Relaxed structures from a DFT study of CH2CH(O)CHCH adsorbed on Mo(110)

They can include metastable forms and reference structures, such as a clean host or a free molecule. Learned potentials proposed many of the starting structures, and made any amorphous part.

A slab (C4H5Mo64O), relaxed in rev-vdW-DF2 with the first 32 atoms held:
74
Lattice="10.9074 0 0 -3.6358 10.2836 0 0 0 22.5" pbc="T T F"
Mo 0 0 6
Mo 2.727 0 6
Mo 5.454 0 6
Mo 8.181 0 6
Mo -0.909 2.571 6
Mo 1.818 2.571 6
Mo 4.545 2.571 6
Mo 7.272 2.571 6
Mo -1.818 5.142 6
Mo 0.909 5.142 6
Mo 3.636 5.142 6
Mo 6.363 5.142 6
Mo -2.727 7.713 6
Mo 0 7.713 6
Mo 2.727 7.713 6
Mo 5.454 7.713 6
Mo 0.909 1.285 8.226
Mo 3.636 1.285 8.226
Mo 6.363 1.285 8.226
Mo 9.089 1.285 8.226
Mo 0 3.856 8.226
Mo 2.727 3.856 8.226
Mo 5.454 3.856 8.226
Mo 8.181 3.856 8.226
Mo -0.909 6.427 8.226
Mo 1.818 6.427 8.226
Mo 4.545 6.427 8.226
Mo 7.272 6.427 8.226
Mo -1.818 8.998 8.226
Mo 0.909 8.998 8.226
Mo 3.636 8.998 8.226
Mo 6.363 8.998 8.226
Mo 7.274 2.538 10.444
Mo 4.543 2.567 10.438
Mo 3.641 5.142 10.448
Mo 0.913 5.165 10.443
Mo 0.012 7.725 10.444
Mo 4.541 10.261 10.445
Mo 2.708 0 10.466
Mo 10.898 0.004 10.469
Mo 1.81 2.564 10.451
Mo 9.984 2.57 10.511
Mo -1.809 5.135 10.507
Mo 6.371 5.139 10.46
Mo -2.717 7.706 10.484
Mo 2.734 7.715 10.46
Mo 5.46 7.709 10.457
Mo 1.811 10.274 10.466
Mo 3.63 1.288 12.59
Mo 6.318 1.251 12.562
Mo 5.458 3.843 12.594
Mo 2.751 3.869 12.572
Mo 4.57 6.429 12.595
Mo 1.84 6.46 12.576
Mo -1.833 9.008 12.596
Mo 0.889 8.953 12.594
Mo 3.651 9.004 12.591
Mo 6.366 9.019 12.608
Mo 9.107 1.236 12.657
Mo 0.949 1.327 12.685
Mo 8.001 3.796 12.717
Mo 0.15 3.9 12.654
Mo -0.918 6.372 12.698
Mo 7.267 6.423 12.652
C 8.572 5.43 14.139
O 8.906 2.678 14.23
C -0.982 4.888 14.487
C 0.402 2.734 14.597
H 0.357 1.64 14.85
C -0.949 3.373 14.928
H 7.976 5.854 14.977
H 1.206 3.165 15.212
H -0.425 5.454 15.257
H 9.718 3.322 16.011

A slab (C4H5Mo64O), relaxed in rev-vdW-DF2 with the first 32 atoms held:
74
Lattice="10.9074 0 0 -3.6358 10.2836 0 0 0 22.5" pbc="T T F"
Mo 0 0 6
Mo 2.727 0 6
Mo 5.454 0 6
Mo 8.181 0 6
Mo -0.909 2.571 6
Mo 1.818 2.571 6
Mo 4.545 2.571 6
Mo 7.272 2.571 6
Mo -1.818 5.142 6
Mo 0.909 5.142 6
Mo 3.636 5.142 6
Mo 6.363 5.142 6
Mo -2.727 7.713 6
Mo 0 7.713 6
Mo 2.727 7.713 6
Mo 5.454 7.713 6
Mo 0.909 1.285 8.226
Mo 3.636 1.285 8.226
Mo 6.363 1.285 8.226
Mo 9.089 1.285 8.226
Mo 0 3.856 8.226
Mo 2.727 3.856 8.226
Mo 5.454 3.856 8.226
Mo 8.181 3.856 8.226
Mo -0.909 6.427 8.226
Mo 1.818 6.427 8.226
Mo 4.545 6.427 8.226
Mo 7.272 6.427 8.226
Mo -1.818 8.998 8.226
Mo 0.909 8.998 8.226
Mo 3.636 8.998 8.226
Mo 6.363 8.998 8.226
Mo 8.19 0.003 10.447
Mo 4.555 2.583 10.448
Mo 9.089 5.118 10.446
Mo 8.173 7.687 10.435
Mo 2.751 0.003 10.511
Mo 5.458 0.018 10.465
Mo -0.898 2.562 10.461
Mo 1.823 2.562 10.462
Mo 7.279 2.568 10.476
Mo 0.909 5.14 10.452
Mo 3.631 5.147 10.462
Mo 6.359 5.139 10.463
Mo -0.01 7.713 10.468
Mo 2.714 7.72 10.475
Mo 5.451 7.714 10.453
Mo 7.271 10.282 10.459
Mo 6.39 1.274 12.578
Mo 9.118 1.282 12.601
Mo 0.019 3.877 12.593
Mo 2.744 3.876 12.59
Mo 5.472 3.862 12.58
Mo 8.195 3.876 12.599
Mo -0.864 6.431 12.619
Mo 1.872 6.412 12.606
Mo 4.564 6.429 12.619
Mo 7.256 6.421 12.572
Mo -1.94 8.999 12.621
Mo 3.664 8.984 12.594
Mo 6.36 9.011 12.616
Mo 3.58 1.336 12.69
Mo 0.908 1.353 12.685
Mo 0.974 8.954 12.761
C -0.534 8.05 14.09
O 4.325 0.132 14.246
C 2.324 1.344 14.645
H -0.682 7.011 14.565
C -1.235 9.09 14.799
H 1.233 1.19 14.867
C 3.113 0.103 15.079
H 2.614 2.246 15.207
H -1.986 8.803 15.547
H 3.457 0.158 16.132

A slab (C4H5Mo64O), relaxed in rev-vdW-DF2 with the first 32 atoms held:
74
Lattice="10.9074 0 0 -3.6358 10.2836 0 0 0 22.5" pbc="T T F"
Mo 0 0 6
Mo 2.727 0 6
Mo 5.454 0 6
Mo 8.181 0 6
Mo -0.909 2.571 6
Mo 1.818 2.571 6
Mo 4.545 2.571 6
Mo 7.272 2.571 6
Mo -1.818 5.142 6
Mo 0.909 5.142 6
Mo 3.636 5.142 6
Mo 6.363 5.142 6
Mo -2.727 7.713 6
Mo 0 7.713 6
Mo 2.727 7.713 6
Mo 5.454 7.713 6
Mo 0.909 1.285 8.226
Mo 3.636 1.285 8.226
Mo 6.363 1.285 8.226
Mo 9.089 1.285 8.226
Mo 0 3.856 8.226
Mo 2.727 3.856 8.226
Mo 5.454 3.856 8.226
Mo 8.181 3.856 8.226
Mo -0.909 6.427 8.226
Mo 1.818 6.427 8.226
Mo 4.545 6.427 8.226
Mo 7.272 6.427 8.226
Mo -1.818 8.998 8.226
Mo 0.909 8.998 8.226
Mo 3.636 8.998 8.226
Mo 6.363 8.998 8.226
Mo 0.006 0.024 10.447
Mo 4.527 2.563 10.445
Mo -2.721 7.737 10.447
Mo 2.722 7.707 10.447
Mo 1.817 10.281 10.438
Mo 8.189 0.003 10.455
Mo -0.91 2.573 10.458
Mo 1.805 2.569 10.469
Mo 7.27 2.587 10.469
Mo 0.918 5.128 10.474
Mo 3.628 5.117 10.475
Mo 9.079 5.141 10.48
Mo 6.364 5.163 10.487
Mo -0.004 7.706 10.455
Mo 5.473 7.723 10.467
Mo -0.908 10.281 10.468
Mo 0.886 1.294 12.606
Mo 3.624 1.264 12.559
Mo 6.348 1.262 12.589
Mo 9.074 1.267 12.599
Mo -0.005 3.858 12.599
Mo -0.918 6.431 12.601
Mo 1.817 6.443 12.617
Mo 4.447 6.56 12.633
Mo -1.826 8.984 12.581
Mo 0.906 8.974 12.614
Mo 3.544 9.068 12.589
Mo 5.406 3.769 12.652
Mo 8.219 3.786 12.66
Mo 2.795 3.905 12.703
Mo 7.331 6.406 12.733
Mo 6.341 8.951 12.653
O 6.753 4.783 13.998
C 5.987 7.342 14.136
H 5.954 8.394 14.599
C 4.538 3.953 14.712
C 5.16 6.391 14.814
H 3.551 4.373 15.009
C 5.634 4.98 15.018
H 4.688 3.006 15.249
H 4.429 6.728 15.562
H 6.133 4.812 15.993

A slab (C4H5Mo64O), relaxed in rev-vdW-DF2 with the first 32 atoms held:
74
Lattice="10.9074 0 0 -3.6358 10.2836 0 0 0 22.5" pbc="T T F"
Mo 0 0 6
Mo 2.727 0 6
Mo 5.454 0 6
Mo 8.181 0 6
Mo -0.909 2.571 6
Mo 1.818 2.571 6
Mo 4.545 2.571 6
Mo 7.272 2.571 6
Mo -1.818 5.142 6
Mo 0.909 5.142 6
Mo 3.636 5.142 6
Mo 6.363 5.142 6
Mo -2.727 7.713 6
Mo 0 7.713 6
Mo 2.727 7.713 6
Mo 5.454 7.713 6
Mo 0.909 1.285 8.226
Mo 3.636 1.285 8.226
Mo 6.363 1.285 8.226
Mo 9.089 1.285 8.226
Mo 0 3.856 8.226
Mo 2.727 3.856 8.226
Mo 5.454 3.856 8.226
Mo 8.181 3.856 8.226
Mo -0.909 6.427 8.226
Mo 1.818 6.427 8.226
Mo 4.545 6.427 8.226
Mo 7.272 6.427 8.226
Mo -1.818 8.998 8.226
Mo 0.909 8.998 8.226
Mo 3.636 8.998 8.226
Mo 6.363 8.998 8.226
Mo 4.553 2.591 10.434
Mo 7.274 2.577 10.44
Mo 3.654 5.151 10.449
Mo 4.535 10.278 10.437
Mo 7.268 10.254 10.441
Mo 2.695 0.001 10.517
Mo -0.903 2.575 10.459
Mo 1.832 2.576 10.498
Mo -1.812 5.148 10.46
Mo 0.918 5.134 10.482
Mo 6.375 5.148 10.463
Mo -0.016 7.729 10.489
Mo 2.723 7.703 10.451
Mo 5.446 7.699 10.466
Mo 8.176 7.704 10.455
Mo 1.804 10.282 10.455
Mo 6.345 8.956 12.546
Mo 6.37 1.302 12.579
Mo 9.044 1.289 12.578
Mo 5.473 3.869 12.576
Mo 8.198 3.859 12.602
Mo -0.914 6.445 12.602
Mo 1.798 6.422 12.601
Mo 4.511 6.389 12.591
Mo 7.299 6.444 12.603
Mo 0.997 8.969 12.633
Mo 3.605 9.004 12.6
Mo 0.692 1.219 12.704
Mo 3.752 1.353 12.659
Mo 2.708 3.772 12.707
Mo -0.013 3.851 12.658
Mo -1.825 9.05 12.766
O -0.282 10.055 14.001
C 1.313 2.834 14.147
C 2.621 2.17 14.531
C 1.165 0.108 14.675
C 2.528 0.678 14.948
H 0.721 3.243 14.995
H -2.513 9.318 14.987
H 0.34 0.591 15.219
H 3.218 2.72 15.278
H 3 0.497 15.929

A slab (C4H5Mo64O), relaxed in rev-vdW-DF2 with the first 32 atoms held:
74
Lattice="10.9074 0 0 -3.6358 10.2836 0 0 0 22.5" pbc="T T F"
Mo 0 0 6
Mo 2.727 0 6
Mo 5.454 0 6
Mo 8.181 0 6
Mo -0.909 2.571 6
Mo 1.818 2.571 6
Mo 4.545 2.571 6
Mo 7.272 2.571 6
Mo -1.818 5.142 6
Mo 0.909 5.142 6
Mo 3.636 5.142 6
Mo 6.363 5.142 6
Mo -2.727 7.713 6
Mo 0 7.713 6
Mo 2.727 7.713 6
Mo 5.454 7.713 6
Mo 0.909 1.285 8.226
Mo 3.636 1.285 8.226
Mo 6.363 1.285 8.226
Mo 9.089 1.285 8.226
Mo 0 3.856 8.226
Mo 2.727 3.856 8.226
Mo 5.454 3.856 8.226
Mo 8.181 3.856 8.226
Mo -0.909 6.427 8.226
Mo 1.818 6.427 8.226
Mo 4.545 6.427 8.226
Mo 7.272 6.427 8.226
Mo -1.818 8.998 8.226
Mo 0.909 8.998 8.226
Mo 3.636 8.998 8.226
Mo 6.363 8.998 8.226
Mo 9.985 2.546 10.431
Mo 6.37 5.146 10.447
Mo 2.739 7.725 10.447
Mo -0.91 10.28 10.449
Mo 7.276 10.263 10.449
Mo 5.448 0.003 10.466
Mo 1.807 2.569 10.463
Mo 4.527 2.582 10.479
Mo 7.266 2.572 10.455
Mo -1.819 5.148 10.456
Mo 0.937 5.15 10.509
Mo 3.641 5.155 10.454
Mo -2.713 7.706 10.458
Mo 0.014 7.697 10.488
Mo 5.467 7.714 10.469
Mo 4.542 10.281 10.464
Mo 0.958 1.303 12.618
Mo 3.693 1.276 12.599
Mo 6.388 1.286 12.626
Mo 9.062 1.272 12.568
Mo -0.145 3.849 12.591
Mo 5.483 3.849 12.594
Mo 8.141 3.866 12.623
Mo 4.564 6.423 12.576
Mo 7.318 6.413 12.604
Mo -1.795 9.01 12.598
Mo 0.924 9.043 12.584
Mo 3.65 8.998 12.581
Mo 6.38 9.014 12.594
Mo 1.864 6.428 12.704
Mo -0.938 6.478 12.707
Mo 2.757 3.866 12.764
C 1.206 2.963 14.072
O 0.456 6.416 14.276
H 1.144 1.921 14.559
C 2.502 5.323 14.635
C 0.42 3.96 14.778
H 3.045 4.391 14.93
C 1.042 5.302 15.083
H 3.081 6.14 15.1
H -0.327 3.609 15.5
H 0.871 5.6 16.133
